Relaxed structures from a DFT study of the reaction N-AlEt2* + H → N-AlEt* + C2H6 (ligand's removal by a hydrogen atom; following N-H* + AlEt3 → N-AlEt2* + C2H6; the grafted Al is bonded to one N and one NH2 of the surface) on AlN(10-10), with one NH2 on each top Al and one H on each top N

They can include metastable forms and reference structures, such as a clean host or a free molecule. Learned potentials proposed many of the starting structures, and made any amorphous part.

A slab (Al49C4H46N60, net moment 1 μB), relaxed in r2SCAN+rVV10 with the first 72 atoms held:
159
Lattice="10.556 0 0 -4.6852 8.7729 0 0 0 30" pbc="T T F"
H 1.182 0.505 6
H 3.92 1.971 6
H 6.657 3.428 6
H -1.161 4.895 6
H 1.577 6.352 6
H 4.315 7.818 6
H 2.739 0.37 6.476
H 5.476 1.83 6.475
H 8.215 3.294 6.476
H 0.396 4.754 6.476
H 3.135 6.218 6.476
H 5.872 7.679 6.476
N 1.778 0.233 6.77
N 4.515 1.695 6.77
N 7.253 3.156 6.77
N -0.566 4.62 6.77
N 2.173 6.081 6.771
N 4.91 7.544 6.77
H 8.093 1.277 7.665
H 0.274 2.738 7.665
H 3.012 4.201 7.665
H 5.75 5.662 7.665
H -2.068 7.125 7.665
H 0.67 8.586 7.665
Al 1.391 0.721 8.49
Al 4.128 2.183 8.49
Al 6.866 3.645 8.49
Al -0.952 5.107 8.49
Al 1.786 6.569 8.49
Al 4.524 8.031 8.49
N 8.298 0.921 8.608
N 0.48 2.384 8.607
N 3.218 3.846 8.607
N 5.956 5.308 8.607
N -1.863 6.77 8.607
N 0.875 8.232 8.607
N 3.023 0.95 9.423
N 5.761 2.412 9.423
N -2.057 3.875 9.423
N 0.681 5.337 9.423
N 3.418 6.799 9.423
N -4.4 8.261 9.423
Al 6.633 0.752 9.457
Al 9.371 2.214 9.457
Al 1.553 3.676 9.457
Al 4.29 5.138 9.457
Al 7.028 6.6 9.457
Al -0.79 8.062 9.457
Al 0.003 0.001 11.213
N 6.924 0.212 11.232
Al 2.741 1.463 11.213
N -0.894 1.674 11.232
Al 5.479 2.925 11.213
N 1.844 3.136 11.232
Al -2.339 4.387 11.213
N 4.581 4.598 11.232
Al 0.398 5.849 11.213
N -3.237 6.06 11.232
Al 3.136 7.311 11.213
N -0.499 7.522 11.232
Al 5.278 0.001 12.131
N 1.648 0.214 12.116
Al 8.016 1.463 12.131
N 4.386 1.676 12.116
Al 0.198 2.925 12.131
N 7.124 3.138 12.116
Al 2.936 4.387 12.131
N -0.694 4.6 12.116
Al 5.673 5.849 12.131
N 2.043 6.062 12.116
Al -2.145 7.311 12.131
N 4.781 7.524 12.116
Al 1.369 0.732 13.904
N 8.294 0.942 13.917
Al 4.109 2.193 13.902
N 0.476 2.407 13.92
Al 6.846 3.657 13.903
N 3.213 3.868 13.919
Al -0.965 5.122 13.911
N 5.95 5.331 13.92
Al 1.766 6.58 13.913
N -1.866 6.791 13.918
Al 4.496 8.039 13.91
N 0.871 8.252 13.92
Al 6.653 0.725 14.818
N 3.019 0.939 14.798
Al 9.383 2.194 14.815
N 5.757 2.402 14.797
Al 1.566 3.662 14.82
N -2.06 3.87 14.797
Al 4.301 5.123 14.818
N 0.678 5.337 14.827
Al -3.511 6.582 14.817
N 3.405 6.793 14.825
Al -0.773 8.034 14.82
N 6.145 8.252 14.799
Al 10.535 0.024 16.568
N 6.932 0.199 16.608
Al 2.728 1.493 16.567
N 9.646 1.671 16.604
Al 5.459 2.954 16.567
N 1.838 3.147 16.607
Al -2.348 4.418 16.566
N 4.577 4.611 16.604
Al 0.435 5.869 16.631
N -3.223 6.073 16.608
Al 3.098 7.29 16.629
N -0.492 7.51 16.613
N 1.646 0.21 17.397
N 4.407 1.637 17.404
N 7.127 3.137 17.397
N -0.684 4.577 17.426
N 4.793 7.502 17.431
Al 8 1.466 17.526
Al 0.206 2.889 17.526
Al 2.94 4.382 17.534
Al 5.699 5.822 17.528
Al -2.139 7.327 17.532
Al 0.608 8.75 17.496
N 2.047 6.055 17.588
H 1.467 0.609 18.332
H 4.197 2.041 18.327
H 6.899 3.496 18.336
H -0.858 4.825 18.402
H 4.659 7.776 18.406
N 0.462 2.276 19.232
N 3.254 3.766 19.214
N 6.039 5.269 19.238
N 8.037 1.168 19.317
N -1.923 7.15 19.334
N 0.882 8.199 19.271
Al 1.831 6.481 19.488
H -0.344 1.769 19.585
H 6.918 5.625 19.6
H 6.109 0.152 19.744
H 2.669 3.088 19.678
H 4.099 3.911 19.744
H -0.042 8.116 19.704
H 8.329 0.349 19.826
H -1.498 6.397 19.854
H -2.606 7.589 19.939
H 8.051 1.958 19.95
H 0.746 2.904 19.972
H 5.355 5.423 19.967
H -0.186 4.851 20.198
H -1.668 4.093 20.274
H 4.307 7.331 20.301
C 0.585 5.462 20.717
C 3.377 6.904 20.701
H 3.684 5.923 21.088
H 0.006 6.257 21.212
H 1.835 3.804 21.441
H 7.357 0.006 21.621
C 1.193 4.598 21.827
C 2.916 7.751 21.902
H 2.013 7.339 22.36
H 0.43 4.132 22.458
H 1.826 5.197 22.485
H 3.674 7.81 22.69

A slab (Al49C4H46N60, net moment 1 μB), relaxed in r2SCAN+rVV10 with the first 72 atoms held:
159
Lattice="10.556 0 0 -4.6852 8.7729 0 0 0 30" pbc="T T F"
H 1.182 0.505 6
H 3.92 1.971 6
H 6.657 3.428 6
H -1.161 4.895 6
H 1.577 6.352 6
H 4.315 7.818 6
H 2.739 0.37 6.476
H 5.476 1.83 6.475
H 8.215 3.294 6.476
H 0.396 4.754 6.476
H 3.135 6.218 6.476
H 5.872 7.679 6.476
N 1.778 0.233 6.77
N 4.515 1.695 6.77
N 7.253 3.156 6.77
N -0.566 4.62 6.77
N 2.173 6.081 6.771
N 4.91 7.544 6.77
H 8.093 1.277 7.665
H 0.274 2.738 7.665
H 3.012 4.201 7.665
H 5.75 5.662 7.665
H -2.068 7.125 7.665
H 0.67 8.586 7.665
Al 1.391 0.721 8.49
Al 4.128 2.183 8.49
Al 6.866 3.645 8.49
Al -0.952 5.107 8.49
Al 1.786 6.569 8.49
Al 4.524 8.031 8.49
N 8.298 0.921 8.608
N 0.48 2.384 8.607
N 3.218 3.846 8.607
N 5.956 5.308 8.607
N -1.863 6.77 8.607
N 0.875 8.232 8.607
N 3.023 0.95 9.423
N 5.761 2.412 9.423
N -2.057 3.875 9.423
N 0.681 5.337 9.423
N 3.418 6.799 9.423
N -4.4 8.261 9.423
Al 6.633 0.752 9.457
Al 9.371 2.214 9.457
Al 1.553 3.676 9.457
Al 4.29 5.138 9.457
Al 7.028 6.6 9.457
Al -0.79 8.062 9.457
Al 0.003 0.001 11.213
N 6.924 0.212 11.232
Al 2.741 1.463 11.213
N -0.894 1.674 11.232
Al 5.479 2.925 11.213
N 1.844 3.136 11.232
Al -2.339 4.387 11.213
N 4.581 4.598 11.232
Al 0.398 5.849 11.213
N -3.237 6.06 11.232
Al 3.136 7.311 11.213
N -0.499 7.522 11.232
Al 5.278 0.001 12.131
N 1.648 0.214 12.116
Al 8.016 1.463 12.131
N 4.386 1.676 12.116
Al 0.198 2.925 12.131
N 7.124 3.138 12.116
Al 2.936 4.387 12.131
N -0.694 4.6 12.116
Al 5.673 5.849 12.131
N 2.043 6.062 12.116
Al -2.145 7.311 12.131
N 4.781 7.524 12.116
Al 1.37 0.732 13.903
N 8.293 0.942 13.916
Al 4.108 2.194 13.901
N 0.478 2.409 13.921
Al 6.845 3.657 13.903
N 3.214 3.869 13.92
Al -0.963 5.123 13.91
N 5.948 5.331 13.922
Al 1.766 6.579 13.914
N -1.864 6.792 13.917
Al 4.494 8.037 13.91
N 0.873 8.253 13.92
Al 6.653 0.725 14.82
N 3.02 0.94 14.796
Al -1.173 2.195 14.81
N 5.755 2.402 14.798
Al 1.568 3.663 14.824
N -2.061 3.871 14.792
Al 4.3 5.122 14.824
N 0.678 5.337 14.831
Al -3.511 6.583 14.815
N 3.402 6.793 14.831
Al -0.771 8.034 14.82
N 6.143 8.251 14.792
Al 10.536 0.025 16.559
N 6.932 0.205 16.615
Al 2.726 1.495 16.564
N 9.646 1.674 16.595
Al 5.454 2.954 16.565
N 1.846 3.155 16.614
Al -2.348 4.417 16.561
N 4.574 4.612 16.613
Al 0.433 5.865 16.636
N -3.219 6.073 16.604
Al 3.095 7.292 16.634
N -0.486 7.51 16.613
N 1.648 0.203 17.376
N 4.399 1.646 17.412
N 7.121 3.14 17.389
N -0.686 4.563 17.425
N 4.795 7.504 17.427
Al 8.008 1.478 17.522
Al 0.213 2.877 17.53
Al 5.705 5.825 17.529
Al -2.135 7.332 17.526
Al 0.601 8.762 17.493
Al 2.94 4.394 17.559
N 2.038 6.066 17.609
H 1.423 0.604 18.304
H 4.161 2.02 18.343
H 6.904 3.509 18.328
H -0.86 4.823 18.398
H 4.666 7.789 18.399
N 0.569 2.235 19.197
N 3.38 3.766 19.227
N 6.101 5.283 19.233
N 8.055 1.233 19.326
N -1.896 7.172 19.325
N 0.903 8.266 19.285
H 4.339 3.92 19.52
H 7.005 5.626 19.545
Al 1.809 6.556 19.494
H 6.186 0.216 19.7
H 1.405 2.517 19.688
H 8.566 0.534 19.844
H -1.41 6.459 19.845
H -0.007 8.239 19.752
H -0.178 2.093 19.862
H 7.983 2.055 19.913
H -2.576 7.596 19.943
H 2.8 3.895 20.043
H 5.457 5.464 19.991
H -0.244 4.928 20.117
H 4.305 7.291 20.132
H -1.614 4.113 20.213
C 0.611 5.405 20.65
C 3.415 6.918 20.654
H 1.161 4.522 20.997
H 3.735 5.939 21.035
H 7.377 0.003 21.598
H -0.312 7.122 21.698
C 0.055 6.111 21.9
C 3.157 7.826 21.871
H -0.773 5.556 22.352
H 4.078 8.065 22.412
H 2.489 7.349 22.588
H 0.821 6.204 22.669

A slab (Al49C4H46N60, net moment 1 μB), relaxed in r2SCAN+rVV10 with the first 72 atoms held:
159
Lattice="10.556 0 0 -4.6852 8.7729 0 0 0 30" pbc="T T F"
H 1.182 0.505 6
H 3.92 1.971 6
H 6.657 3.428 6
H -1.161 4.895 6
H 1.577 6.352 6
H 4.315 7.818 6
H 2.739 0.37 6.476
H 5.476 1.83 6.475
H 8.215 3.294 6.476
H 0.396 4.754 6.476
H 3.135 6.218 6.476
H 5.872 7.679 6.476
N 1.778 0.233 6.77
N 4.515 1.695 6.77
N 7.253 3.156 6.77
N -0.566 4.62 6.77
N 2.173 6.081 6.771
N 4.91 7.544 6.77
H 8.093 1.277 7.665
H 0.274 2.738 7.665
H 3.012 4.201 7.665
H 5.75 5.662 7.665
H -2.068 7.125 7.665
H 0.67 8.586 7.665
Al 1.391 0.721 8.49
Al 4.128 2.183 8.49
Al 6.866 3.645 8.49
Al -0.952 5.107 8.49
Al 1.786 6.569 8.49
Al 4.524 8.031 8.49
N 8.298 0.921 8.608
N 0.48 2.384 8.607
N 3.218 3.846 8.607
N 5.956 5.308 8.607
N -1.863 6.77 8.607
N 0.875 8.232 8.607
N 3.023 0.95 9.423
N 5.761 2.412 9.423
N -2.057 3.875 9.423
N 0.681 5.337 9.423
N 3.418 6.799 9.423
N -4.4 8.261 9.423
Al 6.633 0.752 9.457
Al 9.371 2.214 9.457
Al 1.553 3.676 9.457
Al 4.29 5.138 9.457
Al 7.028 6.6 9.457
Al -0.79 8.062 9.457
Al 0.003 0.001 11.213
N 6.924 0.212 11.232
Al 2.741 1.463 11.213
N -0.894 1.674 11.232
Al 5.479 2.925 11.213
N 1.844 3.136 11.232
Al -2.339 4.387 11.213
N 4.581 4.598 11.232
Al 0.398 5.849 11.213
N -3.237 6.06 11.232
Al 3.136 7.311 11.213
N -0.499 7.522 11.232
Al 5.278 0.001 12.131
N 1.648 0.214 12.116
Al 8.016 1.463 12.131
N 4.386 1.676 12.116
Al 0.198 2.925 12.131
N 7.124 3.138 12.116
Al 2.936 4.387 12.131
N -0.694 4.6 12.116
Al 5.673 5.849 12.131
N 2.043 6.062 12.116
Al -2.145 7.311 12.131
N 4.781 7.524 12.116
Al 1.369 0.732 13.903
N 8.293 0.941 13.916
Al 4.109 2.193 13.902
N 0.476 2.408 13.92
Al 6.846 3.657 13.903
N 3.213 3.868 13.92
Al -0.964 5.123 13.91
N 5.949 5.331 13.922
Al 1.766 6.579 13.913
N -1.866 6.791 13.917
Al 4.496 8.038 13.91
N 0.871 8.252 13.919
Al 6.652 0.725 14.818
N 3.019 0.94 14.796
Al 9.382 2.194 14.813
N 5.756 2.403 14.796
Al 1.566 3.662 14.821
N -2.059 3.871 14.796
Al 4.3 5.121 14.822
N 0.678 5.337 14.828
Al -3.511 6.582 14.816
N 3.405 6.792 14.827
Al -0.773 8.034 14.82
N 6.145 8.252 14.797
Al 10.534 0.025 16.565
N 6.931 0.196 16.607
Al 2.73 1.495 16.564
N 9.644 1.67 16.601
Al 5.46 2.952 16.568
N 1.837 3.147 16.608
Al -2.349 4.417 16.566
N 4.573 4.609 16.61
Al 0.434 5.87 16.631
N -3.223 6.075 16.606
Al 3.099 7.29 16.631
N -0.493 7.512 16.613
N 1.645 0.214 17.394
N 4.406 1.639 17.403
N 7.13 3.133 17.392
N -0.685 4.578 17.427
N 4.796 7.501 17.43
Al 7.997 1.464 17.525
Al 0.201 2.888 17.525
Al 2.935 4.382 17.542
Al 5.701 5.819 17.528
Al -2.143 7.33 17.53
Al 0.605 8.757 17.493
N 2.046 6.057 17.594
H 1.466 0.609 18.33
H 4.198 2.058 18.324
H 6.908 3.517 18.325
H -0.86 4.822 18.403
H 4.665 7.778 18.404
N 0.432 2.266 19.233
N 3.204 3.667 19.195
N 6.075 5.25 19.219
N 8.034 1.144 19.313
N -1.942 7.167 19.336
N 0.863 8.204 19.273
H -0.365 1.715 19.543
Al 1.801 6.492 19.484
H 2.537 3.003 19.564
H 6.858 5.726 19.653
H -0.072 8.107 19.685
H 6.071 0.161 19.757
H 8.291 0.305 19.808
H 3.776 4.006 19.95
H 5.363 5.148 19.927
H -1.58 6.389 19.869
H -2.587 7.671 19.932
H 8.065 1.921 19.96
H 0.642 2.901 19.99
H -0.228 4.873 20.203
H -1.68 4.11 20.272
H 4.299 7.282 20.283
C 0.562 5.467 20.714
C 3.366 6.871 20.689
H 3.672 5.891 21.078
H 0 6.267 21.222
H 1.775 3.769 21.409
H 2.682 8.747 21.621
C 1.17 4.584 21.81
C 2.926 7.718 21.899
H 2.028 7.31 22.369
H 0.408 4.14 22.457
H 1.835 5.162 22.455
H 3.695 7.774 22.675

A slab (Al49C2H40N60, net moment 1 μB), relaxed in r2SCAN+rVV10 with the first 72 atoms held:
151
Lattice="10.556 0 0 -4.6852 8.7729 0 0 0 30" pbc="T T F"
H 1.182 0.505 6
H 3.92 1.971 6
H 6.657 3.428 6
H -1.161 4.895 6
H 1.577 6.352 6
H 4.315 7.818 6
H 2.739 0.37 6.476
H 5.476 1.83 6.475
H 8.215 3.294 6.476
H 0.396 4.754 6.476
H 3.135 6.218 6.476
H 5.872 7.679 6.476
N 1.778 0.233 6.77
N 4.515 1.695 6.77
N 7.253 3.156 6.77
N -0.566 4.62 6.77
N 2.173 6.081 6.771
N 4.91 7.544 6.77
H 8.093 1.277 7.665
H 0.274 2.738 7.665
H 3.012 4.201 7.665
H 5.75 5.662 7.665
H -2.068 7.125 7.665
H 0.67 8.586 7.665
Al 1.391 0.721 8.49
Al 4.128 2.183 8.49
Al 6.866 3.645 8.49
Al -0.952 5.107 8.49
Al 1.786 6.569 8.49
Al 4.524 8.031 8.49
N 8.298 0.921 8.608
N 0.48 2.384 8.607
N 3.218 3.846 8.607
N 5.956 5.308 8.607
N -1.863 6.77 8.607
N 0.875 8.232 8.607
N 3.023 0.95 9.423
N 5.761 2.412 9.423
N -2.057 3.875 9.423
N 0.681 5.337 9.423
N 3.418 6.799 9.423
N -4.4 8.261 9.423
Al 6.633 0.752 9.457
Al 9.371 2.214 9.457
Al 1.553 3.676 9.457
Al 4.29 5.138 9.457
Al 7.028 6.6 9.457
Al -0.79 8.062 9.457
Al 0.003 0.001 11.213
N 6.924 0.212 11.232
Al 2.741 1.463 11.213
N -0.894 1.674 11.232
Al 5.479 2.925 11.213
N 1.844 3.136 11.232
Al -2.339 4.387 11.213
N 4.581 4.598 11.232
Al 0.398 5.849 11.213
N -3.237 6.06 11.232
Al 3.136 7.311 11.213
N -0.499 7.522 11.232
Al 5.278 0.001 12.131
N 1.648 0.214 12.116
Al 8.016 1.463 12.131
N 4.386 1.676 12.116
Al 0.198 2.925 12.131
N 7.124 3.138 12.116
Al 2.936 4.387 12.131
N -0.694 4.6 12.116
Al 5.673 5.849 12.131
N 2.043 6.062 12.116
Al -2.145 7.311 12.131
N 4.781 7.524 12.116
Al 1.373 0.739 13.899
N 8.296 0.941 13.917
Al 4.105 2.197 13.905
N 0.474 2.413 13.932
Al 6.852 3.659 13.908
N 3.206 3.865 13.923
Al -0.959 5.117 13.926
N 5.951 5.327 13.92
Al 1.759 6.578 13.906
N -1.867 6.783 13.915
Al 4.507 8.039 13.899
N 0.862 8.251 13.912
Al 6.639 0.737 14.788
N 3.014 0.946 14.805
Al 9.381 2.189 14.829
N 5.756 2.413 14.803
Al 1.564 3.671 14.842
N -2.058 3.862 14.823
Al 4.304 5.107 14.822
Al -3.506 6.568 14.818
N 3.413 6.782 14.786
Al -0.785 8.031 14.812
N -4.396 8.251 14.784
N 0.683 5.348 14.856
Al 0.011 0.027 16.547
Al 3.118 7.306 16.546
N 6.891 0.191 16.561
Al 2.712 1.517 16.574
N 9.641 1.659 16.632
Al 5.472 2.953 16.584
N 1.831 3.18 16.642
Al -2.337 4.377 16.611
N 4.572 4.599 16.618
N -3.219 6.032 16.608
N -0.514 7.505 16.6
Al 0.456 5.89 16.676
N 4.819 7.492 17.336
Al 5.229 0.016 17.429
N 1.667 0.195 17.411
N 4.384 1.67 17.393
Al 8.003 1.351 17.533
N 7.152 3.057 17.476
N -0.669 4.584 17.469
Al 5.697 5.816 17.511
Al -2.15 7.286 17.532
Al 0.205 2.889 17.568
Al 2.942 4.426 17.612
N 2.098 6.171 17.643
H 1.416 0.547 18.348
H 4.141 2.013 18.336
H 4.754 7.727 18.324
H 6.935 3.432 18.413
H -0.825 4.818 18.453
N 8 0.307 19.206
N 3.318 3.686 19.245
N 0.678 8.272 19.238
N 0.437 2.278 19.267
N 5.953 5.375 19.254
N -1.874 7 19.329
Al 2.267 7.25 19.298
H -0.212 7.753 19.436
H 8.938 0.272 19.619
H 4.271 3.734 19.591
H 1.329 2.397 19.735
H 6.75 5.78 19.726
H -1.751 6.103 19.784
H 5.386 0.277 19.901
H 7.496 0.87 19.914
H 5.191 5.356 19.919
H -0.291 2.347 19.97
H 2.719 3.867 20.039
H -2.394 7.583 19.979
H 0.997 4.877 20.822
H 3.423 5.797 21.133
C 2.54 6.437 21.058
C 1.287 5.674 21.519
H 0.423 6.34 21.597
H 2.729 7.266 21.754
H 1.418 5.206 22.498

A slab (Al49C2H40N60, net moment 1 μB), relaxed in r2SCAN+rVV10 with the first 72 atoms held:
151
Lattice="10.556 0 0 -4.6852 8.7729 0 0 0 30" pbc="T T F"
H 1.182 0.505 6
H 3.92 1.971 6
H 6.657 3.428 6
H -1.161 4.895 6
H 1.577 6.352 6
H 4.315 7.818 6
H 2.739 0.37 6.476
H 5.476 1.83 6.475
H 8.215 3.294 6.476
H 0.396 4.754 6.476
H 3.135 6.218 6.476
H 5.872 7.679 6.476
N 1.778 0.233 6.77
N 4.515 1.695 6.77
N 7.253 3.156 6.77
N -0.566 4.62 6.77
N 2.173 6.081 6.771
N 4.91 7.544 6.77
H 8.093 1.277 7.665
H 0.274 2.738 7.665
H 3.012 4.201 7.665
H 5.75 5.662 7.665
H -2.068 7.125 7.665
H 0.67 8.586 7.665
Al 1.391 0.721 8.49
Al 4.128 2.183 8.49
Al 6.866 3.645 8.49
Al -0.952 5.107 8.49
Al 1.786 6.569 8.49
Al 4.524 8.031 8.49
N 8.298 0.921 8.608
N 0.48 2.384 8.607
N 3.218 3.846 8.607
N 5.956 5.308 8.607
N -1.863 6.77 8.607
N 0.875 8.232 8.607
N 3.023 0.95 9.423
N 5.761 2.412 9.423
N -2.057 3.875 9.423
N 0.681 5.337 9.423
N 3.418 6.799 9.423
N -4.4 8.261 9.423
Al 6.633 0.752 9.457
Al 9.371 2.214 9.457
Al 1.553 3.676 9.457
Al 4.29 5.138 9.457
Al 7.028 6.6 9.457
Al -0.79 8.062 9.457
Al 0.003 0.001 11.213
N 6.924 0.212 11.232
Al 2.741 1.463 11.213
N -0.894 1.674 11.232
Al 5.479 2.925 11.213
N 1.844 3.136 11.232
Al -2.339 4.387 11.213
N 4.581 4.598 11.232
Al 0.398 5.849 11.213
N -3.237 6.06 11.232
Al 3.136 7.311 11.213
N -0.499 7.522 11.232
Al 5.278 0.001 12.131
N 1.648 0.214 12.116
Al 8.016 1.463 12.131
N 4.386 1.676 12.116
Al 0.198 2.925 12.131
N 7.124 3.138 12.116
Al 2.936 4.387 12.131
N -0.694 4.6 12.116
Al 5.673 5.849 12.131
N 2.043 6.062 12.116
Al -2.145 7.311 12.131
N 4.781 7.524 12.116
Al 1.373 0.74 13.9
N 8.294 0.938 13.916
Al 4.105 2.198 13.906
N 0.473 2.412 13.931
Al 6.851 3.658 13.907
N 3.204 3.866 13.924
Al -0.958 5.117 13.925
N 5.947 5.323 13.918
Al 1.762 6.579 13.907
N -1.867 6.783 13.913
Al 4.507 8.039 13.899
N 0.863 8.253 13.912
Al 6.64 0.736 14.795
N 3.013 0.95 14.81
Al 9.381 2.183 14.824
N 5.756 2.413 14.805
Al 1.561 3.669 14.845
N -2.056 3.86 14.817
Al 4.302 5.105 14.826
Al 7.045 6.567 14.809
N 3.417 6.785 14.792
Al -0.785 8.035 14.809
N -4.396 8.25 14.787
N 0.685 5.349 14.852
Al 0.01 0.019 16.55
N 6.891 0.197 16.572
Al 2.715 1.525 16.579
N 9.641 1.643 16.621
Al 5.472 2.948 16.589
N 1.813 3.174 16.65
Al -2.339 4.38 16.6
N 4.561 4.59 16.622
N 7.322 6.028 16.592
Al 3.127 7.315 16.553
N -0.518 7.511 16.593
Al 0.457 5.899 16.667
Al 5.222 0.011 17.441
N 1.667 0.202 17.413
N 4.385 1.671 17.412
N 4.83 7.486 17.368
N 7.158 3.057 17.473
N -0.672 4.604 17.454
Al 5.693 5.797 17.52
Al -2.159 7.273 17.511
Al 8.013 1.358 17.551
Al 0.161 2.897 17.568
Al 2.921 4.426 17.616
N 2.101 6.179 17.632
H 4.176 2.074 18.345
H 1.493 0.467 18.391
H 6.966 3.473 18.397
H -0.84 4.873 18.427
H 4.771 7.735 18.357
N 7.933 0.303 19.211
N 3.154 3.626 19.247
N 5.901 5.226 19.231
N 0.62 8.193 19.242
N 0.051 2.454 19.321
N -1.933 6.888 19.293
Al 2.248 7.229 19.291
H -0.227 7.598 19.41
H 2.356 3.062 19.535
H 5.287 4.522 19.62
H -2.206 5.974 19.641
H 8.857 0.264 19.663
H 0.245 1.56 19.764
H 5.261 0.162 19.939
H 7.406 0.857 19.9
H 6.211 5.829 19.982
H -2.32 7.553 19.961
H 0.026 3.15 20.059
H 3.408 4.166 20.063
C 2.679 6.429 21.022
H 3.708 6.054 21.051
H 2.035 5.551 21.168
H 3.141 8.277 22.107
C 2.465 7.42 22.177
H 1.444 7.813 22.194
H 2.642 6.959 23.152

A slab (Al49C2H40N60, net moment 1 μB), relaxed in r2SCAN+rVV10 with the first 72 atoms held:
151
Lattice="10.556 0 0 -4.6852 8.7729 0 0 0 30" pbc="T T F"
H 1.182 0.505 6
H 3.92 1.971 6
H 6.657 3.428 6
H -1.161 4.895 6
H 1.577 6.352 6
H 4.315 7.818 6
H 2.739 0.37 6.476
H 5.476 1.83 6.475
H 8.215 3.294 6.476
H 0.396 4.754 6.476
H 3.135 6.218 6.476
H 5.872 7.679 6.476
N 1.778 0.233 6.77
N 4.515 1.695 6.77
N 7.253 3.156 6.77
N -0.566 4.62 6.77
N 2.173 6.081 6.771
N 4.91 7.544 6.77
H 8.093 1.277 7.665
H 0.274 2.738 7.665
H 3.012 4.201 7.665
H 5.75 5.662 7.665
H -2.068 7.125 7.665
H 0.67 8.586 7.665
Al 1.391 0.721 8.49
Al 4.128 2.183 8.49
Al 6.866 3.645 8.49
Al -0.952 5.107 8.49
Al 1.786 6.569 8.49
Al 4.524 8.031 8.49
N 8.298 0.921 8.608
N 0.48 2.384 8.607
N 3.218 3.846 8.607
N 5.956 5.308 8.607
N -1.863 6.77 8.607
N 0.875 8.232 8.607
N 3.023 0.95 9.423
N 5.761 2.412 9.423
N -2.057 3.875 9.423
N 0.681 5.337 9.423
N 3.418 6.799 9.423
N -4.4 8.261 9.423
Al 6.633 0.752 9.457
Al 9.371 2.214 9.457
Al 1.553 3.676 9.457
Al 4.29 5.138 9.457
Al 7.028 6.6 9.457
Al -0.79 8.062 9.457
Al 0.003 0.001 11.213
N 6.924 0.212 11.232
Al 2.741 1.463 11.213
N -0.894 1.674 11.232
Al 5.479 2.925 11.213
N 1.844 3.136 11.232
Al -2.339 4.387 11.213
N 4.581 4.598 11.232
Al 0.398 5.849 11.213
N -3.237 6.06 11.232
Al 3.136 7.311 11.213
N -0.499 7.522 11.232
Al 5.278 0.001 12.131
N 1.648 0.214 12.116
Al 8.016 1.463 12.131
N 4.386 1.676 12.116
Al 0.198 2.925 12.131
N 7.124 3.138 12.116
Al 2.936 4.387 12.131
N -0.694 4.6 12.116
Al 5.673 5.849 12.131
N 2.043 6.062 12.116
Al -2.145 7.311 12.131
N 4.781 7.524 12.116
Al 1.373 0.739 13.9
N 8.296 0.941 13.917
Al 4.105 2.197 13.905
N 0.474 2.413 13.932
Al 6.852 3.659 13.908
N 3.206 3.866 13.922
Al -0.959 5.117 13.926
N 5.951 5.327 13.92
Al 1.759 6.578 13.906
N -1.867 6.783 13.915
Al 4.507 8.039 13.899
N 0.862 8.251 13.912
Al 6.64 0.737 14.788
N 3.014 0.946 14.805
Al 9.381 2.189 14.829
N 5.756 2.413 14.803
Al 1.564 3.671 14.841
N -2.058 3.862 14.822
Al 4.304 5.107 14.821
Al -3.506 6.568 14.818
N 3.413 6.782 14.786
Al -0.785 8.031 14.812
N -4.397 8.25 14.786
N 0.683 5.348 14.855
Al 0.011 0.027 16.549
Al 3.119 7.308 16.546
N 6.891 0.192 16.561
Al 2.712 1.517 16.574
N 9.64 1.658 16.633
Al 5.472 2.954 16.584
N 1.831 3.18 16.642
Al -2.337 4.377 16.61
N 4.572 4.599 16.616
N -3.218 6.032 16.608
N -0.514 7.505 16.6
Al 0.454 5.89 16.675
N 4.819 7.49 17.341
Al 5.23 0.016 17.429
N 1.667 0.195 17.411
N 4.384 1.67 17.395
Al 8.002 1.352 17.534
N 7.151 3.057 17.475
N -0.669 4.584 17.467
Al 5.699 5.814 17.512
Al -2.149 7.286 17.534
Al 0.206 2.889 17.568
Al 2.942 4.427 17.609
N 2.097 6.171 17.639
H 1.415 0.546 18.348
H 4.14 2.018 18.336
H 4.753 7.726 18.329
H 6.933 3.439 18.409
H -0.825 4.812 18.452
N 7.996 0.308 19.208
N 3.318 3.699 19.246
N 5.967 5.358 19.25
N 0.679 8.271 19.239
N 0.437 2.273 19.266
N -1.871 7.008 19.33
Al 2.26 7.235 19.296
H -0.217 7.759 19.437
H 8.936 0.274 19.619
H 4.269 3.76 19.595
H 1.325 2.404 19.739
H 6.78 5.746 19.709
H -1.722 6.116 19.79
H 5.388 0.276 19.899
H 7.496 0.869 19.916
H 5.215 5.366 19.925
H -0.294 2.359 19.965
H 2.714 3.88 20.037
H -2.406 7.579 19.979
C 2.555 6.408 21.045
H 1.81 5.601 21.134
H 3.525 5.914 21.148
H 1.379 7.896 22.148
C 2.356 7.407 22.195
H 3.111 8.198 22.18
H 2.42 6.925 23.174
